Relaxed structures: I4/mmm Ba2ZrS4(001) on F-43m AlP(110)

5 cells of Ba2ZrS4(001) on 6 of AlP(110), with [120] along [001]; the film is strained by +4.5% and −1.5% in the plane and −0.5% along its normal. The learned potential PET-MAD placed the film on the substrate, for up to three pairs of terminations. DFT then relaxed up to 6 Å on each side of the interface, with the rest of the substrate held and the rest of the film rigid, and the same atoms of each slab alone.

The interface (60 Al, 30 Ba, 60 P, 60 S and 15 Zr atoms), relaxed in r2SCAN+rVV10:
225
Lattice="0 10.9272 0 -11.59 0 0 0 0 53.76" pbc="T T F"
P -7.732 1.223 6.611
P -3.868 1.223 6.611
P -0.005 1.223 6.611
P -7.732 6.686 6.611
P -3.868 6.686 6.611
P -0.005 6.686 6.611
Al -9.663 2.326 7.218
Al -5.799 2.326 7.218
Al -1.936 2.326 7.218
Al -9.663 7.79 7.218
Al -5.799 7.79 7.218
Al -1.936 7.79 7.218
Al -7.728 0.003 8.633
Al -3.864 0.003 8.633
Al -0.001 0.003 8.633
Al -7.728 5.467 8.633
Al -3.864 5.467 8.633
Al -0.001 5.467 8.633
P -9.66 4.099 8.728
P -5.797 4.099 8.728
P -1.934 4.099 8.728
P -9.66 9.562 8.728
P -5.797 9.562 8.728
P -1.934 9.562 8.728
P -7.727 1.342 10.626
P -3.863 1.342 10.626
P 0 1.342 10.626
P -7.727 6.806 10.626
P -3.863 6.806 10.626
P 0 6.806 10.626
Al -9.657 2.717 10.665
Al -5.794 2.717 10.665
Al -1.93 2.717 10.665
Al -9.657 8.181 10.665
Al -5.794 8.181 10.665
Al -1.93 8.181 10.665
Al -7.727 0 12.573
Al -3.863 0 12.573
Al 0 0 12.573
P -9.658 4.098 12.573
P -5.795 4.098 12.573
P -1.932 4.098 12.573
Al -7.727 5.464 12.573
Al -3.863 5.464 12.573
Al 0 5.464 12.573
P -9.658 9.561 12.573
P -5.795 9.561 12.573
P -1.932 9.561 12.573
P -7.727 1.366 14.505
P -3.863 1.366 14.505
P 0 1.366 14.505
Al -9.658 2.732 14.505
Al -5.795 2.732 14.505
Al -1.932 2.732 14.505
P -7.727 6.83 14.505
P -3.863 6.83 14.505
P 0 6.83 14.505
Al -9.658 8.195 14.505
Al -5.795 8.195 14.505
Al -1.932 8.195 14.505
Al -7.727 0 16.436
Al -3.863 0 16.436
Al 0 0 16.436
P -9.658 4.098 16.436
P -5.795 4.098 16.436
P -1.932 4.098 16.436
Al -7.727 5.464 16.436
Al -3.863 5.464 16.436
Al 0 5.464 16.436
P -9.658 9.561 16.436
P -5.795 9.561 16.436
P -1.932 9.561 16.436
P -7.727 1.366 18.368
P -3.863 1.366 18.368
P 0 1.366 18.368
Al -9.658 2.732 18.368
Al -5.795 2.732 18.368
Al -1.932 2.732 18.368
P -7.727 6.83 18.368
P -3.863 6.83 18.368
P 0 6.83 18.368
Al -9.658 8.195 18.368
Al -5.795 8.195 18.368
Al -1.932 8.195 18.368
Al -11.582 0 20.328
P -9.667 4.071 20.328
P -5.802 4.1 20.286
P -1.934 4.116 20.279
Al -11.577 5.466 20.308
Al -7.741 5.461 20.271
Al -3.881 5.474 20.339
P -1.931 9.543 20.288
P -9.649 9.566 20.27
Al -7.728 10.918 20.297
Al -3.843 10.922 20.267
P -5.778 9.549 20.353
P -7.74 1.383 22.195
P -3.808 1.444 22.179
Al -5.817 2.712 22.2
Al -1.797 2.796 22.234
P -11.559 6.873 22.215
P -7.743 6.878 22.222
Al -1.974 8.094 22.166
Al -9.685 8.285 22.245
P -0.007 1.294 22.321
Al -9.705 2.727 22.313
Al -5.777 8.165 22.301
P -3.897 6.727 22.386
Al -7.722 4.958 23.507
Al -3.788 10.536 23.562
P -2.01 9.298 24.138
Al -7.943 0.227 24.227
P -5.812 3.879 24.225
P -1.69 4.048 24.166
Al -3.77 5.052 24.172
Al -11.419 5.571 24.17
P -9.676 9.584 24.16
Al -0.151 10.724 24.211
P -9.638 4.036 24.284
P -5.906 9.73 24.252
S -8.003 1.478 26.101
S -5.696 8.605 26.057
S -11.08 6.637 26.239
S -0.796 0.382 26.369
S -3.814 5.06 26.506
Ba -4.937 1.403 26.704
Ba -0.117 3.383 26.879
Ba -6.954 5.628 26.868
Ba -2.407 7.81 26.916
Ba -9.534 9.9 27.138
S -9.346 4.484 28.702
S -2.512 2.329 28.784
S -3.629 10.04 28.837
S -5.961 3.415 28.897
S -8.228 7.735 28.912
S -7.06 0.123 29.006
Zr -1.281 0.168 29.011
Zr -3.604 4.543 29.021
Zr -10.617 6.641 28.997
S -0.188 8.848 29.02
S -10.545 1.268 29.114
Zr -8.257 2.282 29.092
S -1.295 5.556 29.088
S -4.797 6.752 29.072
Zr -5.91 8.905 29.107
Ba -4.769 1.24 31.167
Ba -0.133 3.426 31.167
Ba -7.087 5.611 31.167
Ba -2.451 7.796 31.167
Ba -9.405 9.982 31.167
S -1.295 0.146 31.524
S -8.249 2.332 31.524
S -3.613 4.517 31.524
S -10.567 6.703 31.524
S -5.931 8.888 31.524
S -4.769 1.235 34.232
S -0.133 3.42 34.232
S -7.087 5.606 34.232
S -2.451 7.791 34.232
S -9.405 9.977 34.232
Ba -1.293 0.146 34.589
Ba -8.247 2.332 34.589
Ba -3.611 4.517 34.589
Ba -10.565 6.703 34.589
Ba -5.929 8.888 34.589
S -7.089 0.149 36.797
S -10.564 1.239 36.796
Zr -4.768 1.24 36.797
S -2.453 2.335 36.797
S -5.928 3.425 36.796
Zr -0.132 3.426 36.797
S -9.408 4.52 36.797
Zr -7.086 5.611 36.797
S -1.292 5.61 36.796
S -4.771 6.706 36.797
S -8.246 7.796 36.796
Zr -2.45 7.797 36.797
S -0.135 8.891 36.797
Zr -9.404 9.982 36.797
S -3.61 9.981 36.796
Ba -1.292 0.147 39.006
Ba -8.246 2.333 39.006
Ba -3.61 4.518 39.006
Ba -10.564 6.704 39.006
Ba -5.928 8.889 39.006
S -4.772 1.239 39.363
S -0.136 3.424 39.363
S -7.09 5.61 39.363
S -2.454 7.795 39.363
S -9.408 9.981 39.363
S -1.292 0.142 42.071
S -8.246 2.328 42.071
S -3.61 4.513 42.071
S -10.564 6.699 42.071
S -5.928 8.884 42.071
Ba -4.77 1.239 42.428
Ba -0.134 3.424 42.428
Ba -7.088 5.61 42.428
Ba -2.452 7.795 42.428
Ba -9.406 9.981 42.428
S -7.09 0.139 44.627
S -10.563 1.237 44.642
S -2.454 2.325 44.627
S -5.927 3.422 44.642
S -9.408 4.51 44.627
S -1.291 5.608 44.642
S -4.772 6.695 44.627
S -8.245 7.793 44.642
S -0.136 8.881 44.627
S -3.609 9.979 44.642
Zr -1.277 0.147 44.672
Zr -8.231 2.333 44.672
Zr -3.595 4.518 44.672
Zr -10.549 6.704 44.672
Zr -5.913 8.889 44.672
Ba -4.76 1.236 46.74
Ba -0.124 3.422 46.74
Ba -7.078 5.607 46.74
Ba -2.442 7.793 46.74
Ba -9.396 9.978 46.74
S -1.3 0.139 47.193
S -8.254 2.324 47.193
S -3.618 4.51 47.193
S -10.572 6.695 47.193
S -5.936 8.881 47.193

The strained slab of I4/mmm Ba2ZrS4(001) alone (30 Ba, 60 S and 15 Zr atoms), relaxed in r2SCAN+rVV10:
105
Lattice="0 10.9272 0 -11.59 0 0 0 0 34.56" pbc="T T F"
S -1.096 0.073 6.891
S -8.171 2.259 6.888
S -3.75 4.548 6.889
S -10.748 6.743 6.888
S -5.87 8.847 6.885
Ba -4.908 1.236 7.333
Ba -0.087 3.397 7.341
Ba -6.909 5.583 7.334
Ba -2.393 7.773 7.338
Ba -9.501 9.98 7.335
Zr -1.286 0.127 9.41
Zr -8.24 2.317 9.423
S -2.454 2.307 9.36
S -9.385 4.511 9.374
Zr -3.596 4.505 9.422
S -1.285 5.566 9.443
Zr -10.554 6.696 9.4
S -8.239 7.769 9.382
Zr -5.918 8.874 9.397
S -3.603 9.984 9.402
S -7.097 0.116 9.466
S -10.559 1.246 9.47
S -5.922 3.402 9.485
S -4.749 6.695 9.503
S -0.131 8.87 9.539
Ba -4.761 1.223 11.65
Ba -0.125 3.409 11.65
Ba -7.079 5.594 11.65
Ba -2.443 7.78 11.65
Ba -9.397 9.965 11.65
S -1.287 0.13 12.007
S -8.241 2.315 12.007
S -3.605 4.5 12.007
S -10.559 6.686 12.007
S -5.923 8.871 12.007
S -4.761 1.218 14.714
S -0.125 3.404 14.714
S -7.079 5.589 14.714
S -2.443 7.775 14.714
S -9.397 9.96 14.714
Ba -1.285 0.13 15.071
Ba -8.239 2.315 15.071
Ba -3.603 4.5 15.071
Ba -10.557 6.686 15.071
Ba -5.921 8.871 15.071
S -7.081 0.133 17.279
S -10.556 1.222 17.279
Zr -4.76 1.224 17.28
S -2.445 2.318 17.279
S -5.92 3.408 17.279
Zr -0.124 3.409 17.28
S -9.399 4.504 17.279
Zr -7.078 5.594 17.28
S -1.284 5.593 17.279
S -4.763 6.689 17.279
S -8.238 7.779 17.279
Zr -2.442 7.78 17.28
S -0.127 8.874 17.279
Zr -9.396 9.965 17.28
S -3.602 9.964 17.279
Ba -1.284 0.131 19.488
Ba -8.238 2.316 19.488
Ba -3.602 4.502 19.488
Ba -10.556 6.687 19.488
Ba -5.92 8.873 19.488
S -4.764 1.222 19.846
S -0.128 3.408 19.846
S -7.082 5.593 19.846
S -2.446 7.779 19.846
S -9.4 9.964 19.846
S -1.284 0.126 22.553
S -8.238 2.311 22.553
S -3.602 4.496 22.553
S -10.556 6.682 22.553
S -5.92 8.867 22.553
Ba -4.762 1.222 22.91
Ba -0.126 3.408 22.91
Ba -7.08 5.593 22.91
Ba -2.444 7.779 22.91
Ba -9.398 9.964 22.91
S -7.082 0.122 25.11
S -10.555 1.22 25.125
S -2.446 2.308 25.11
S -5.919 3.406 25.125
S -9.4 4.493 25.11
S -1.282 5.591 25.125
S -4.763 6.679 25.11
S -8.237 7.777 25.125
S -0.128 8.864 25.11
S -3.601 9.962 25.125
Zr -1.269 0.131 25.154
Zr -8.223 2.316 25.154
Zr -3.587 4.501 25.154
Zr -10.541 6.687 25.154
Zr -5.905 8.872 25.154
Ba -4.752 1.22 27.222
Ba -0.116 3.405 27.222
Ba -7.07 5.591 27.222
Ba -2.434 7.776 27.222
Ba -9.388 9.961 27.222
S -1.292 0.122 27.675
S -8.246 2.308 27.675
S -3.61 4.493 27.675
S -10.564 6.678 27.675
S -5.928 8.864 27.675
